Relaxed structures: Im-3m W(110) on Pm-3m SrTl(110)

6 cells of W(110) on 2 of SrTl(110), with [1-1-1] along [1-10]; the film is strained by +4.2% and +4.2% in the plane and −3.1% along its normal. The learned potential PET-MAD placed the film on the substrate, for up to three pairs of terminations. DFT then relaxed up to 6 Å on each side of the interface, with the rest of the substrate held and the rest of the film rigid, and the same atoms of each slab alone.

The interface (Sr10Tl10W36), relaxed in r2SCAN+rVV10:
56
Lattice="0 5.7036 0 -8.0661 0 0 0 0 38.4" pbc="T T F"
Sr -4.035 0.01 6.755
Sr -0.002 0.01 6.755
Tl -6.052 2.868 6.967
Tl -2.019 2.868 6.967
Tl -6.047 0.003 9.577
Tl -2.014 0.003 9.577
Sr -4.035 2.852 9.749
Sr -0.002 2.852 9.749
Sr -4.033 0 12.552
Sr 0 0 12.552
Tl -6.05 2.852 12.552
Tl -2.017 2.852 12.552
Tl -6.028 5.699 15.288
Tl -2.036 5.693 15.291
Sr -8.065 2.844 15.456
Sr -4.032 2.844 15.51
Sr -8.061 5.693 18.085
Sr -4.032 5.691 18.153
Tl -1.842 2.725 18.469
Tl -6.219 2.954 18.475
W -0.001 2.823 20.931
W -2.645 0.927 20.978
W -5.379 1.794 20.966
W -2.69 3.856 20.966
W -5.421 4.724 20.976
W -0.001 5.676 21.081
W -6.715 0.927 23.091
W -1.359 1.894 23.08
W -4.034 2.824 23.078
W -6.708 3.753 23.081
W -1.352 4.719 23.091
W -4.034 5.676 23.083
W -2.686 0.92 25.256
W -5.368 1.876 25.257
W 0 2.824 25.259
W -2.697 3.771 25.257
W -5.38 4.727 25.256
W 0 5.675 25.261
W -6.721 0.922 27.414
W -1.344 1.873 27.414
W -4.033 2.823 27.414
W -6.721 3.774 27.414
W -1.344 4.724 27.414
W -4.033 5.675 27.414
W -2.685 0.922 29.587
W -5.374 1.873 29.587
W -8.062 2.823 29.587
W -2.685 3.774 29.587
W -5.374 4.724 29.587
W -8.062 5.675 29.587
W -6.715 0.921 31.653
W -1.337 1.871 31.653
W -4.026 2.822 31.653
W -6.715 3.772 31.653
W -1.337 4.723 31.653
W -4.026 5.674 31.653

The strained slab of Im-3m W(110) alone (W36), relaxed in r2SCAN+rVV10:
36
Lattice="0 5.7036 0 -8.0661 0 0 0 0 24" pbc="T T F"
W -2.693 0.923 6.693
W -5.382 1.874 6.693
W -0.004 2.824 6.693
W -2.693 3.775 6.693
W -5.382 4.726 6.693
W -0.004 5.676 6.693
W -6.726 0.922 8.741
W -1.349 1.873 8.741
W -4.037 2.823 8.741
W -6.726 3.774 8.741
W -1.349 4.725 8.741
W -4.037 5.675 8.741
W -2.693 0.922 10.932
W -5.382 1.873 10.932
W -0.004 2.824 10.932
W -2.693 3.774 10.932
W -5.382 4.725 10.932
W -0.004 5.675 10.932
W -6.727 0.922 13.082
W -1.349 1.873 13.082
W -4.038 2.824 13.082
W -6.727 3.774 13.082
W -1.349 4.725 13.082
W -4.038 5.676 13.082
W -2.69 0.922 15.256
W -5.379 1.873 15.256
W -0.001 2.824 15.256
W -2.69 3.774 15.256
W -5.379 4.725 15.256
W -0.001 5.676 15.256
W -6.72 0.921 17.321
W -1.343 1.872 17.321
W -4.031 2.822 17.321
W -6.72 3.773 17.321
W -1.343 4.723 17.321
W -4.031 5.674 17.321
